Relaxed point defects in Dy2O3 (P-3m1)

Each is one defect in a periodic cell, named by the atoms that it adds and removes. Nearby atoms may have rearranged, and its site needn't be the most stable one. Unless it was free, the lattice is the bulk crystal's, which may come from another functional.

One interstitial H atom (Dy28HO42, charge +1), loosely relaxed in r2SCAN:
71
Lattice="1.8281 -9.4989 0 -7.3122 -6.3326 -5.8077 9.1403 -3.1663 -5.8077" pbc="T T T"
O 3.531 -18.936 -11.531
Dy 1.856 -13.739 -10.166
Dy 3.634 -16.864 -10.134
Dy -0.036 -10.554 -10.134
Dy 3.676 -10.577 -10.139
O 0.028 -14.796 -9.569
O 3.691 -14.786 -9.553
O 1.82 -11.604 -9.597
O 3.648 -8.452 -9.602
O -0.009 -8.443 -9.549
O 1.872 -13.718 -7.871
O 5.499 -13.717 -7.881
O -1.706 -13.631 -7.909
O 3.66 -10.562 -7.892
O 7.298 -10.584 -7.909
O 0.024 -10.537 -7.863
O 1.829 -7.397 -7.856
O 5.486 -7.402 -7.878
O -1.846 -7.402 -7.837
Dy 0.048 -14.774 -7.257
Dy -3.482 -14.605 -7.283
Dy 1.835 -11.619 -7.26
Dy 7.283 -8.504 -7.259
Dy 3.662 -8.449 -7.268
Dy 5.467 -5.294 -7.256
Dy 3.689 -14.783 -7.241
Dy 5.48 -11.619 -7.249
Dy -1.811 -11.539 -7.241
Dy -3.718 -8.394 -7.207
Dy -0.009 -8.43 -7.244
O -3.593 -12.656 -5.856
O 0.067 -12.645 -5.787
O 3.684 -12.64 -5.799
O 7.234 -12.606 -5.76
O -5.53 -9.582 -5.822
O -1.802 -9.506 -5.801
O 1.898 -9.532 -5.764
O 5.497 -9.53 -5.832
O 9.158 -9.541 -5.814
O 3.679 -6.357 -5.837
O 7.313 -6.374 -5.828
O -3.609 -6.253 -5.844
O 0.021 -6.331 -5.814
Dy -1.8 -13.732 -4.363
Dy -3.623 -10.568 -4.369
Dy 3.601 -10.53 -4.374
Dy -1.8 -7.402 -4.389
Dy 5.537 -7.365 -4.392
Dy 0.012 -4.27 -4.385
Dy 0.028 -10.574 -4.334
Dy 7.273 -10.573 -4.339
Dy 1.879 -7.405 -4.35
Dy 3.639 -4.158 -4.336
O -3.653 -8.449 -3.808
O 0.034 -8.447 -3.761
O -1.824 -5.302 -3.762
O 1.864 -5.301 -3.756
O 5.462 -5.247 -3.764
O 1.854 -11.66 -3.698
O -1.801 -11.617 -3.743
O 3.739 -8.443 -3.724
O 5.382 -11.537 -3.646
O -0.007 -4.343 -2.092
O 0.01 -10.554 -2.001
O 1.87 -7.428 -2.037
O 3.656 -4.173 -2.036
O 3.457 -10.441 -1.73
Dy -0.024 -8.407 -1.477
Dy -0.085 -2.32 -1.46
Dy 1.854 -5.3 -1.444
H 2.291 -9.756 -0.647

One interstitial H atom (Dy28HO42, atomic moments summing to 0.7 μB), loosely relaxed in r2SCAN:
71
Lattice="1.8281 -9.4989 0 -7.3122 -6.3326 -5.8077 9.1403 -3.1663 -5.8077" pbc="T T T"
O 1.832 -9.492 -11.6
Dy 3.659 -16.893 -10.163
Dy 1.829 -13.741 -10.174
Dy 0.003 -10.558 -10.165
Dy 3.66 -10.554 -10.164
O -0.003 -14.777 -9.557
O 3.66 -14.778 -9.562
O 1.832 -11.638 -9.57
O -0.024 -8.431 -9.568
O 3.684 -8.428 -9.563
H 1.829 -9.499 -8.711
O -1.832 -13.722 -7.872
O 1.824 -13.718 -7.863
O 5.488 -13.719 -7.866
O -0.026 -10.569 -7.861
O 3.682 -10.567 -7.856
O 7.321 -10.552 -7.873
O -1.834 -7.387 -7.858
O 1.825 -7.358 -7.855
O 5.487 -7.387 -7.856
Dy -0.001 -14.774 -7.255
Dy -1.846 -11.616 -7.25
Dy 1.827 -11.603 -7.261
Dy 5.506 -11.613 -7.253
Dy -0.003 -8.444 -7.261
Dy 3.654 -8.44 -7.259
Dy 7.314 -8.443 -7.256
Dy 5.487 -5.278 -7.25
Dy 3.656 -14.755 -7.249
Dy -3.661 -8.443 -7.249
O -3.647 -12.661 -5.815
O -0.008 -12.67 -5.801
O 3.658 -12.672 -5.805
O 7.301 -12.653 -5.813
O -5.483 -9.5 -5.813
O -1.824 -9.506 -5.804
O 1.826 -9.505 -5.826
O 5.497 -9.512 -5.802
O 9.14 -9.491 -5.811
O -3.658 -6.327 -5.811
O 0 -6.33 -5.803
O 3.655 -6.33 -5.804
O 7.314 -6.335 -5.811
Dy -1.809 -13.714 -4.365
Dy -3.654 -10.556 -4.361
Dy -0.001 -10.556 -4.361
Dy 3.655 -10.558 -4.363
Dy 7.292 -10.551 -4.363
Dy -1.822 -7.389 -4.367
Dy 1.83 -7.384 -4.364
Dy 5.483 -7.387 -4.366
Dy 0.002 -4.222 -4.365
Dy 3.655 -4.223 -4.359
O 1.827 -11.609 -3.752
O -3.648 -8.445 -3.758
O 0.007 -8.446 -3.754
O 3.655 -8.448 -3.759
O -1.822 -5.279 -3.75
O 5.482 -5.278 -3.759
O -1.824 -11.609 -3.744
O 5.477 -11.612 -3.743
O 1.828 -5.279 -3.749
O 3.651 -10.551 -2.055
O 1.83 -7.388 -2.057
O 0 -4.22 -2.059
O 3.651 -4.22 -2.058
O 0.002 -10.55 -2.05
Dy 0.003 -8.439 -1.445
Dy 3.658 -8.442 -1.448
Dy 1.827 -5.277 -1.443
Dy -0.001 -2.114 -1.445

One interstitial H atom (Dy54HO81, charge -1), relaxed in r2SCAN:
136
Lattice="10.9683 0 -5.8077 -5.4842 9.4989 -5.8077 5.4842 9.4989 5.8077" pbc="T T T"
O 5.485 9.504 -11.583
H 5.485 9.5 -8.702
O 3.555 8.379 -7.827
O 7.421 8.389 -7.827
O 5.48 11.731 -7.823
Dy 7.324 4.237 -7.256
Dy 5.49 7.461 -7.333
Dy 0.007 10.54 -7.257
Dy 3.715 10.515 -7.331
Dy 7.251 10.524 -7.331
Dy 9.124 13.723 -7.256
Dy 1.774 7.348 -7.246
Dy 9.204 7.362 -7.246
Dy 5.477 13.789 -7.247
O 9.123 3.187 -5.825
O 3.635 6.306 -5.786
O 7.333 6.314 -5.791
O -1.802 9.506 -5.823
O 1.803 9.493 -5.793
O 5.486 9.495 -5.841
O 9.176 9.495 -5.787
O 3.642 12.7 -5.785
O 7.322 12.693 -5.792
O 9.132 15.807 -5.824
Dy 7.252 2.137 -4.371
Dy 1.83 5.273 -4.357
Dy 5.474 5.297 -4.382
Dy 9.131 5.264 -4.361
Dy 3.645 8.439 -4.391
Dy 7.323 8.435 -4.39
Dy 10.974 8.447 -4.357
Dy -0.005 8.46 -4.361
Dy 1.852 11.611 -4.382
Dy 5.488 11.624 -4.39
Dy 9.13 11.591 -4.383
Dy -1.774 11.651 -4.371
Dy 10.978 14.711 -4.371
Dy 3.652 14.779 -4.357
Dy 7.33 14.775 -4.361
Dy 10.965 2.044 -4.287
Dy -3.709 8.482 -4.289
Dy 9.2 17.973 -4.288
O 9.037 1.11 -3.793
O 3.657 4.216 -3.751
O 10.966 4.221 -3.771
O -1.825 7.392 -3.772
O 1.824 7.385 -3.76
O 5.483 7.4 -3.772
O 9.147 7.385 -3.759
O 7.303 10.547 -3.773
O -3.556 10.619 -3.793
O 3.67 10.55 -3.773
O 10.975 10.558 -3.751
O 1.824 13.725 -3.75
O 5.485 13.728 -3.76
O 10.975 16.772 -3.797
O 7.315 16.885 -3.772
O 5.461 1.045 -3.75
O 0.005 4.21 -3.746
O 7.293 4.23 -3.749
O 12.807 7.398 -3.745
O 0.018 10.568 -3.749
O -1.825 13.747 -3.749
O 9.145 13.701 -3.749
O 12.819 13.707 -3.75
O 3.644 16.891 -3.745
O 3.662 2.114 -2.05
O -1.806 5.269 -2.061
O 1.831 5.283 -2.059
O 5.482 5.29 -2.064
O 9.119 5.293 -2.061
O 12.795 5.3 -2.06
O 3.66 8.446 -2.075
O 7.311 8.445 -2.074
O 10.964 8.443 -2.058
O 0.025 8.456 -2.061
O 1.842 11.607 -2.065
O 5.486 11.608 -2.075
O 9.132 11.602 -2.065
O 3.661 14.773 -2.059
O 7.312 14.75 -2.061
O 5.467 17.93 -2.06
O 7.313 2.106 -2.039
O -1.831 11.613 -2.039
O 12.793 11.615 -2.05
O 0.001 14.771 -2.049
O 10.974 14.781 -2.04
Dy 3.658 4.227 -1.453
Dy 1.844 7.392 -1.452
Dy 5.485 7.393 -1.462
Dy 9.132 7.4 -1.452
Dy 3.662 10.552 -1.462
Dy 7.309 10.553 -1.462
Dy 10.965 10.554 -1.453
Dy 1.833 13.718 -1.452
Dy 5.481 13.707 -1.452
Dy 1.841 1.06 -1.42
Dy 0.014 4.204 -1.428
Dy 7.305 4.214 -1.449
Dy 12.808 7.41 -1.427
Dy -0.002 10.566 -1.449
Dy 14.616 10.565 -1.42
Dy 9.153 13.72 -1.449
Dy -0.002 16.875 -1.42
Dy 3.634 16.886 -1.428
O 1.852 3.195 -0.023
O 5.491 3.19 -0.004
O 0.025 6.339 0.002
O 3.666 6.352 -0.006
O 7.3 6.351 0.005
O 10.951 6.351 0.001
O 1.85 9.502 0.005
O 5.485 9.5 0
O 9.121 9.498 -0.007
O 12.763 9.505 -0.023
O 0.018 12.649 -0.004
O 3.67 12.649 -0.007
O 7.304 12.646 0.005
O 10.946 12.661 -0.005
O 1.844 15.799 -0.024
O 5.479 15.808 0.001
Dy 1.819 5.281 1.447
Dy 10.971 8.434 1.447
Dy 9.126 11.608 1.45
Dy 3.666 14.784 1.446
Dy 5.49 5.293 1.451
Dy 3.662 8.448 1.46
Dy 7.308 8.447 1.46
Dy 1.839 11.599 1.45
Dy 5.486 11.606 1.459
O 5.484 7.392 2.074
O 3.66 10.555 2.073
O 7.311 10.553 2.073
O 7.301 8.448 3.771
O 3.667 8.453 3.771
O 5.488 11.599 3.769

One interstitial Cl atom (ClDy28O42, charge -1), loosely relaxed in r2SCAN:
71
Lattice="1.8281 -9.4989 0 -7.3122 -6.3326 -5.8077 9.1403 -3.1663 -5.8077" pbc="T T T"
Dy 1.837 -13.731 -10.16
Dy -0.011 -10.643 -10.144
Dy 3.585 -10.573 -10.062
Dy 3.555 -16.972 -9.95
O 0.003 -14.862 -9.605
O -0.021 -8.558 -9.457
O 3.671 -14.815 -9.445
O 1.794 -11.642 -9.407
O 3.663 -8.467 -9.395
O -2.014 -7.529 -7.97
O -1.907 -13.78 -7.936
O 1.72 -13.819 -7.908
O -0.128 -10.632 -7.784
O 5.576 -7.37 -7.826
O 3.609 -10.608 -7.667
O 7.386 -10.635 -7.725
O 1.772 -7.434 -7.717
O 5.478 -13.722 -7.466
Dy -1.984 -11.584 -7.425
Dy -0.096 -14.882 -7.284
Dy 3.516 -14.8 -7.172
Dy 1.726 -11.716 -7.194
Dy -0.105 -8.487 -7.187
Dy 7.366 -8.495 -7.171
Dy 3.719 -8.433 -7.187
Dy 5.618 -5.274 -7.212
Dy 5.506 -11.517 -7.109
Dy -3.66 -8.638 -6.903
O -3.675 -10.704 -6.149
O 5.566 -9.29 -5.947
Cl -3.664 -13.138 -5.773
O 3.272 -12.853 -5.839
O 7.703 -12.84 -5.824
O 3.69 -6.53 -5.769
O -7.22 -6.431 -5.831
O -3.696 -6.409 -5.805
O -0.159 -6.381 -5.846
O 7.415 -6.369 -5.817
O -0.065 -12.878 -5.749
O 1.72 -9.613 -5.732
O 9.205 -9.646 -5.682
O -5.764 -9.219 -5.673
O -1.584 -9.239 -5.67
O 5.487 -11.668 -4.826
Dy 3.678 -4.354 -4.688
Dy 3.548 -10.759 -4.483
Dy -0.012 -10.55 -4.355
Dy 7.355 -10.638 -4.396
Dy 1.89 -7.518 -4.374
Dy 5.477 -7.511 -4.412
Dy -0.038 -4.312 -4.377
Dy -1.749 -7.461 -4.258
Dy -3.522 -4.322 -4.216
Dy -3.666 -10.524 -4.077
O 1.844 -5.384 -3.914
O 5.478 -5.385 -3.864
O 1.752 -11.724 -3.756
O 3.677 -8.673 -3.848
O -1.853 -11.634 -3.696
O -3.665 -8.415 -3.672
O 0.075 -8.459 -3.639
O -1.788 -5.389 -3.612
O 3.674 -3.936 -2.623
O 3.808 -10.869 -2.25
O 0.077 -10.587 -2.103
O 1.993 -7.422 -2.116
O 0.105 -4.317 -2.026
Dy 1.992 -5.23 -1.655
Dy 3.714 -8.792 -1.617
Dy 0.129 -8.495 -1.378
Dy 0.044 -2.197 -1.437

One interstitial Cl atom (ClDy28O42, charge +1), loosely relaxed in r2SCAN:
71
Lattice="1.8281 -9.4989 0 -7.3122 -6.3326 -5.8077 9.1403 -3.1663 -5.8077" pbc="T T T"
Cl 2.321 -9.199 -11.139
Dy 1.815 -13.609 -10.186
Dy -0.087 -10.526 -10.091
Dy 3.581 -16.531 -9.997
Dy 3.896 -10.757 -9.986
O 3.619 -8.44 -9.602
O 0.054 -14.738 -9.542
O 3.671 -14.509 -9.454
O 1.843 -11.514 -9.537
O 0.045 -8.382 -9.539
O -1.76 -13.666 -7.883
O 7.353 -10.484 -7.881
O -1.819 -7.357 -7.859
O 5.462 -7.425 -7.929
O 5.562 -13.722 -7.827
O 1.837 -13.638 -7.828
O 3.759 -10.58 -7.79
O -0.012 -10.509 -7.813
O 1.839 -7.263 -7.802
Dy 0.056 -14.731 -7.263
Dy -3.667 -8.414 -7.261
Dy 7.302 -8.415 -7.266
Dy 5.497 -5.329 -7.296
Dy 3.697 -14.639 -7.183
Dy -1.85 -11.557 -7.244
Dy 5.605 -11.633 -7.167
Dy 1.839 -11.547 -7.247
Dy 0.007 -8.388 -7.248
Dy 3.645 -8.425 -7.245
O 10.245 -13.108 -6.198
O -1.85 -9.504 -5.85
O 1.906 -9.46 -5.87
O -0.017 -12.655 -5.823
O 3.744 -12.687 -5.789
O -3.71 -12.596 -5.82
O 7.327 -12.622 -5.803
O 5.573 -9.464 -5.793
O -5.422 -9.399 -5.762
O -3.621 -6.382 -5.776
O 3.723 -6.366 -5.816
O 7.281 -6.375 -5.843
O -0.01 -6.276 -5.811
O 9.257 -9.375 -5.716
Dy -0.023 -10.607 -4.47
Dy -1.814 -13.746 -4.416
Dy -3.578 -10.542 -4.39
Dy 3.696 -10.55 -4.41
Dy 7.339 -10.509 -4.353
Dy 1.88 -7.404 -4.421
Dy 5.544 -7.366 -4.416
Dy -1.776 -7.333 -4.424
Dy 0.021 -4.266 -4.404
Dy 3.653 -4.201 -4.348
O 1.862 -11.631 -3.871
O 0.023 -8.454 -3.881
O -1.841 -11.668 -3.825
O 5.508 -11.578 -3.754
O 3.723 -8.431 -3.815
O 1.857 -5.324 -3.78
O -1.82 -5.249 -3.775
O -3.443 -8.511 -3.651
O 5.464 -5.266 -3.73
O -0.062 -10.629 -2.272
O 3.613 -10.516 -2.085
O 1.842 -7.47 -2.079
O 0.032 -4.282 -2.108
O 3.621 -4.194 -2.067
Dy -0.061 -8.485 -1.651
Dy 3.787 -8.383 -1.606
Dy -0.015 -2.191 -1.637
Dy 1.845 -5.34 -1.458

One interstitial F atom (Dy54FO81, charge -1), relaxed in r2SCAN:
136
Lattice="10.9683 0 -5.8077 -5.4842 9.4989 -5.8077 5.4842 9.4989 5.8077" pbc="T T T"
O 5.485 9.503 -11.595
F 5.485 9.499 -8.71
O 3.548 8.369 -7.807
O 7.432 8.386 -7.808
O 5.475 11.741 -7.804
Dy 7.332 4.234 -7.254
Dy 5.494 7.434 -7.328
Dy 0 10.532 -7.254
Dy 3.691 10.524 -7.327
Dy 7.271 10.539 -7.327
Dy 9.121 13.732 -7.254
Dy 1.77 7.338 -7.243
Dy 9.214 7.362 -7.243
Dy 5.471 13.797 -7.243
O 9.13 3.197 -5.824
O 3.645 6.287 -5.785
O 7.325 6.302 -5.791
O -1.796 9.493 -5.823
O 1.797 9.505 -5.792
O 5.486 9.495 -5.827
O 9.186 9.512 -5.786
O 3.622 12.698 -5.785
O 7.335 12.691 -5.79
O 9.118 15.806 -5.824
Dy 7.24 2.136 -4.373
Dy 1.833 5.272 -4.358
Dy 5.47 5.293 -4.379
Dy 9.123 5.265 -4.361
Dy 3.651 8.443 -4.397
Dy 7.316 8.437 -4.397
Dy 10.971 8.45 -4.357
Dy 0 8.466 -4.361
Dy 1.85 11.615 -4.379
Dy 5.489 11.616 -4.397
Dy 9.135 11.589 -4.379
Dy -1.769 11.66 -4.372
Dy 10.984 14.701 -4.372
Dy 3.65 14.776 -4.357
Dy 7.333 14.766 -4.361
Dy 10.96 2.065 -4.286
Dy -3.69 8.474 -4.287
Dy 9.183 17.958 -4.287
O 9.023 1.113 -3.807
O 10.961 4.227 -3.768
O -1.818 7.392 -3.769
O 1.828 7.388 -3.768
O 5.482 7.398 -3.773
O 9.142 7.388 -3.768
O 7.305 10.547 -3.774
O -3.547 10.628 -3.807
O 3.668 10.552 -3.774
O 5.485 13.721 -3.768
O 10.978 16.757 -3.81
O 7.311 16.877 -3.769
O 5.454 1.039 -3.747
O 0.01 4.209 -3.746
O 3.654 4.209 -3.746
O 7.29 4.227 -3.746
O 12.805 7.403 -3.745
O 0.017 10.572 -3.746
O 10.981 10.559 -3.746
O 1.819 13.729 -3.745
O 9.149 13.698 -3.746
O 12.827 13.703 -3.747
O -1.827 13.756 -3.747
O 3.64 16.886 -3.745
O -1.803 5.272 -2.062
O 1.832 5.29 -2.062
O 5.476 5.29 -2.062
O 9.111 5.295 -2.061
O 12.79 5.301 -2.062
O 3.661 8.449 -2.079
O 7.306 8.444 -2.079
O 10.957 8.441 -2.062
O 0.031 8.46 -2.061
O 1.846 11.61 -2.063
O 5.488 11.604 -2.079
O 9.134 11.596 -2.062
O 7.313 14.742 -2.061
O 3.666 14.767 -2.062
O 5.467 17.924 -2.062
O 3.656 2.111 -2.041
O 7.303 2.106 -2.039
O -1.826 11.621 -2.039
O 12.797 11.61 -2.04
O 0.001 14.776 -2.04
O 10.978 14.771 -2.04
Dy 3.653 4.226 -1.45
Dy 1.848 7.395 -1.455
Dy 5.482 7.393 -1.462
Dy 9.125 7.401 -1.455
Dy 7.309 10.549 -1.462
Dy 10.967 10.549 -1.45
Dy 3.664 10.553 -1.462
Dy 1.835 13.721 -1.45
Dy 5.482 13.701 -1.455
Dy 1.834 1.055 -1.411
Dy 0.017 4.206 -1.429
Dy 7.297 4.214 -1.446
Dy 12.803 7.41 -1.428
Dy 0.002 10.572 -1.446
Dy 14.623 10.561 -1.411
Dy 9.155 13.712 -1.446
Dy -0.004 16.88 -1.411
Dy 3.634 16.881 -1.428
O 1.841 3.211 -0.023
O 5.487 3.194 -0.001
O 0.026 6.343 0.001
O 10.946 6.35 0
O 3.664 6.358 -0.006
O 7.293 6.351 0.006
O 1.855 9.506 0.006
O 5.485 9.499 0
O 9.115 9.492 -0.006
O 12.752 9.488 -0.022
O 0.024 12.649 -0.001
O 3.676 12.647 -0.006
O 7.306 12.639 0.006
O 10.944 12.655 -0.002
O 1.862 15.798 -0.023
O 5.482 15.804 0
Dy 1.815 5.287 1.446
Dy 10.967 8.427 1.446
Dy 3.672 14.783 1.446
Dy 5.488 5.298 1.455
Dy 3.661 8.449 1.462
Dy 7.306 8.445 1.462
Dy 1.845 11.597 1.455
Dy 5.487 11.604 1.461
Dy 9.121 11.602 1.454
O 5.482 7.394 2.079
O 7.308 10.549 2.079
O 3.664 10.554 2.079
O 7.301 8.445 3.773
O 3.664 8.452 3.773
O 5.488 11.6 3.771

One interstitial F atom (Dy54FO81, charge +1), relaxed in r2SCAN:
136
Lattice="10.9683 0 -5.8077 -5.4842 9.4989 -5.8077 5.4842 9.4989 5.8077" pbc="T T T"
O 5.499 7.467 -9.669
O 3.721 10.517 -9.678
O 7.386 10.594 -9.435
O 3.627 8.423 -7.882
O 7.336 8.435 -7.838
O 5.487 11.609 -7.849
Dy 7.287 4.286 -7.264
Dy 5.475 7.42 -7.273
Dy 3.674 10.526 -7.273
Dy 1.813 7.363 -7.246
Dy 9.171 7.39 -7.234
Dy 0.027 10.553 -7.247
Dy 7.349 10.569 -7.205
Dy 5.446 13.713 -7.237
Dy 9.121 13.722 -7.236
O 9.121 3.164 -5.869
O 5.463 3.186 -5.808
O 3.658 6.335 -5.816
O 7.307 6.317 -5.817
O -1.797 9.516 -5.79
O 1.838 9.502 -5.812
O 5.471 9.48 -5.831
O 9.158 9.482 -5.805
O 0.028 12.674 -5.804
O 3.656 12.652 -5.821
O 7.311 12.652 -5.795
O 9.103 15.679 -5.779
F -4.891 9.833 -5.618
Dy 7.308 2.088 -4.371
Dy 1.83 5.273 -4.365
Dy 5.484 5.269 -4.367
Dy 9.118 5.275 -4.361
Dy 3.664 8.431 -4.373
Dy 7.312 8.434 -4.37
Dy 0.027 8.458 -4.362
Dy 1.852 11.604 -4.362
Dy 5.489 11.598 -4.362
Dy 3.663 14.776 -4.351
Dy 10.956 14.781 -4.367
Dy 9.04 17.873 -4.37
Dy 11.049 2.166 -4.286
Dy 10.984 8.421 -4.348
Dy -3.556 8.482 -4.28
Dy -1.795 11.634 -4.329
Dy 9.159 11.586 -4.347
Dy 7.329 14.713 -4.345
O 3.652 4.235 -3.754
O 7.309 4.196 -3.766
O 10.96 4.253 -3.755
O 1.836 7.384 -3.763
O 5.49 7.377 -3.763
O 9.128 7.372 -3.769
O 3.67 10.541 -3.759
O 7.316 10.542 -3.767
O 10.979 10.522 -3.758
O 1.852 13.71 -3.756
O 5.478 13.701 -3.755
O 12.809 13.755 -3.761
O 7.254 16.843 -3.768
O 5.475 1.067 -3.734
O 0.008 4.205 -3.736
O -1.787 7.374 -3.743
O 12.862 7.429 -3.664
O 0.021 10.561 -3.743
O -1.831 13.743 -3.75
O 9.16 13.686 -3.724
O 3.628 16.884 -3.732
O 3.709 2.147 -2.068
O 7.351 2.079 -2.087
O 1.835 5.28 -2.059
O 5.493 5.268 -2.058
O 9.113 5.267 -2.064
O 0.015 8.448 -2.057
O 3.669 8.435 -2.063
O 7.297 8.446 -2.066
O 10.914 8.41 -2.069
O 1.852 11.587 -2.052
O 5.495 11.595 -2.056
O 12.708 11.676 -2.082
O 0.021 14.675 -2.078
O 3.674 14.77 -2.05
O 7.32 14.756 -2.051
O 10.952 14.829 -2.088
O -1.808 5.282 -2.04
O 12.759 5.253 -2.05
O 14.509 8.378 -1.955
O -1.783 11.623 -2.007
O 9.133 11.594 -2.045
O 5.484 17.947 -2.046
Dy 1.92 1.103 -1.494
Dy 7.31 4.191 -1.456
Dy 1.837 7.39 -1.467
Dy 5.489 7.373 -1.468
Dy 3.672 10.541 -1.464
Dy 14.544 10.766 -1.475
Dy 0.14 16.715 -1.464
Dy 0.021 4.233 -1.435
Dy 3.663 4.239 -1.443
Dy 12.644 7.313 -1.366
Dy 9.092 7.371 -1.448
Dy 7.317 10.548 -1.448
Dy 10.947 10.523 -1.444
Dy 0.02 10.55 -1.437
Dy 1.869 13.678 -1.443
Dy 5.494 13.704 -1.448
Dy 9.152 13.715 -1.444
Dy 3.67 16.879 -1.435
O 15.248 8.811 -0.747
O 1.829 15.816 -0.063
O 1.864 3.188 0.018
O 7.292 6.345 0.005
O 10.927 6.316 -0.023
O 0.043 6.355 0.017
O 3.655 6.369 0.006
O 1.873 9.469 0.009
O 5.462 9.48 0.027
O 9.119 9.48 0.01
O 12.622 9.503 0.007
O 3.672 12.649 0.01
O 0.045 12.65 0.04
O 7.302 12.661 0.006
O 5.491 15.821 -0.003
Dy 5.503 5.257 1.435
Dy 3.67 8.456 1.353
Dy 1.807 11.631 1.438
Dy 9.153 11.634 1.43
Dy 1.841 5.314 1.468
Dy 7.3 8.444 1.456
Dy 10.925 8.466 1.461
Dy 5.488 11.604 1.452
Dy 3.684 14.766 1.454
O 7.331 10.564 2.043
O 5.461 7.379 2.096
O 3.644 10.545 2.092
O 7.313 8.464 3.781
O 5.505 11.602 3.783

One interstitial F atom (Dy54FO81, atomic moments summing to 0.9 μB), relaxed in r2SCAN:
136
Lattice="10.9683 0 -5.8077 -5.4842 9.4989 -5.8077 5.4842 9.4989 5.8077" pbc="T T T"
O 5.495 7.463 -9.581
O 3.728 10.512 -9.587
O 7.4 10.594 -9.368
O 3.616 8.417 -7.804
O 7.339 8.427 -7.804
O 5.496 11.621 -7.81
Dy 7.294 4.241 -7.266
Dy 1.785 7.36 -7.226
Dy 5.479 7.404 -7.245
Dy 9.17 7.361 -7.231
Dy 3.68 10.535 -7.244
Dy 0.041 10.554 -7.244
Dy 7.359 10.568 -7.176
Dy 5.473 13.735 -7.233
Dy 9.132 13.737 -7.234
O 9.155 3.127 -5.838
O 5.481 3.174 -5.812
O 0.005 6.33 -5.8
O 3.662 6.319 -5.797
O 7.312 6.301 -5.802
O -1.763 9.524 -5.782
O 1.818 9.512 -5.787
O 5.479 9.488 -5.799
O 9.157 9.483 -5.789
O 0.042 12.672 -5.797
O 3.649 12.661 -5.799
O 7.315 12.675 -5.779
O 9.08 15.699 -5.774
F -4.652 9.963 -5.594
Dy 7.347 2.074 -4.376
Dy 1.835 5.268 -4.363
Dy 5.501 5.271 -4.366
Dy 9.132 5.263 -4.369
Dy 3.663 8.433 -4.364
Dy 7.315 8.441 -4.363
Dy 10.954 8.435 -4.376
Dy 0.021 8.463 -4.354
Dy 5.483 11.608 -4.354
Dy 7.32 14.733 -4.352
Dy 3.656 14.789 -4.353
Dy 10.964 14.809 -4.369
Dy 11.038 2.146 -4.266
Dy -3.571 8.468 -4.259
Dy -1.8 11.616 -4.314
Dy 1.846 11.616 -4.349
Dy 9.158 11.613 -4.344
Dy 9.032 17.867 -4.303
O 3.666 4.239 -3.76
O 7.32 4.186 -3.768
O 1.835 7.383 -3.756
O 5.492 7.382 -3.757
O 9.126 7.365 -3.77
O 12.778 7.375 -3.802
O 10.973 10.54 -3.77
O 7.319 10.555 -3.763
O 12.8 13.753 -3.762
O 5.505 1.06 -3.743
O 0.006 4.202 -3.745
O 10.969 4.234 -3.744
O -1.79 7.374 -3.729
O 3.665 10.543 -3.747
O 0.023 10.564 -3.717
O -1.824 13.725 -3.75
O 1.845 13.724 -3.744
O 5.469 13.712 -3.747
O 9.161 13.712 -3.722
O 7.227 16.835 -3.723
O 3.624 16.896 -3.737
O 7.359 2.085 -2.074
O 3.746 2.161 -2.09
O -1.82 5.256 -2.052
O 1.826 5.266 -2.065
O 5.51 5.273 -2.063
O 9.132 5.264 -2.072
O 12.78 5.272 -2.068
O 3.664 8.432 -2.051
O 7.315 8.446 -2.066
O 10.946 8.417 -2.096
O 5.491 11.605 -2.052
O 12.743 11.639 -2.088
O 0.003 14.734 -2.076
O 10.966 14.812 -2.07
O 0.009 8.442 -2.044
O -1.77 11.633 -1.976
O 1.852 11.617 -2.04
O 9.143 11.604 -2.046
O 3.66 14.796 -2.046
O 7.315 14.756 -2.041
O 5.465 17.95 -2.039
Dy 1.948 1.127 -1.543
Dy 7.325 4.196 -1.456
Dy 1.828 7.375 -1.463
Dy 5.499 7.379 -1.459
Dy 9.128 7.37 -1.457
Dy 3.667 10.547 -1.452
Dy 10.962 10.521 -1.452
Dy 7.32 10.554 -1.45
Dy 14.576 10.603 -1.544
Dy 0.013 16.834 -1.532
Dy 0.004 4.195 -1.442
Dy 3.672 4.25 -1.446
Dy 12.744 7.366 -1.449
Dy 0.032 10.551 -1.426
Dy 1.843 13.722 -1.441
Dy 5.479 13.718 -1.446
Dy 9.148 13.724 -1.444
Dy 3.631 16.905 -1.436
O 15.451 8.935 -0.396
O 1.874 3.204 -0.001
O -0.014 6.309 -0.02
O 3.66 6.325 -0.025
O 7.324 6.331 -0.014
O 10.931 6.32 -0.021
O 1.84 9.491 -0.017
O 5.494 9.495 -0.008
O 9.151 9.477 -0.017
O 12.633 9.485 0.002
O 0.04 12.684 0.034
O 3.671 12.689 -0.006
O 7.313 12.675 -0.005
O 1.818 15.864 -0.022
Dy 1.837 5.272 1.436
Dy 5.498 5.253 1.431
Dy 3.636 8.438 1.362
Dy 7.308 8.453 1.426
Dy 10.934 8.457 1.446
Dy 1.806 11.642 1.427
Dy 5.501 11.606 1.424
Dy 9.195 11.639 1.413
Dy 3.679 14.767 1.45
O 5.48 7.377 2.008
O 3.646 10.565 2.001
O 7.363 10.579 1.994
O 3.547 8.386 3.605
O 7.283 8.488 3.75
O 5.506 11.566 3.741
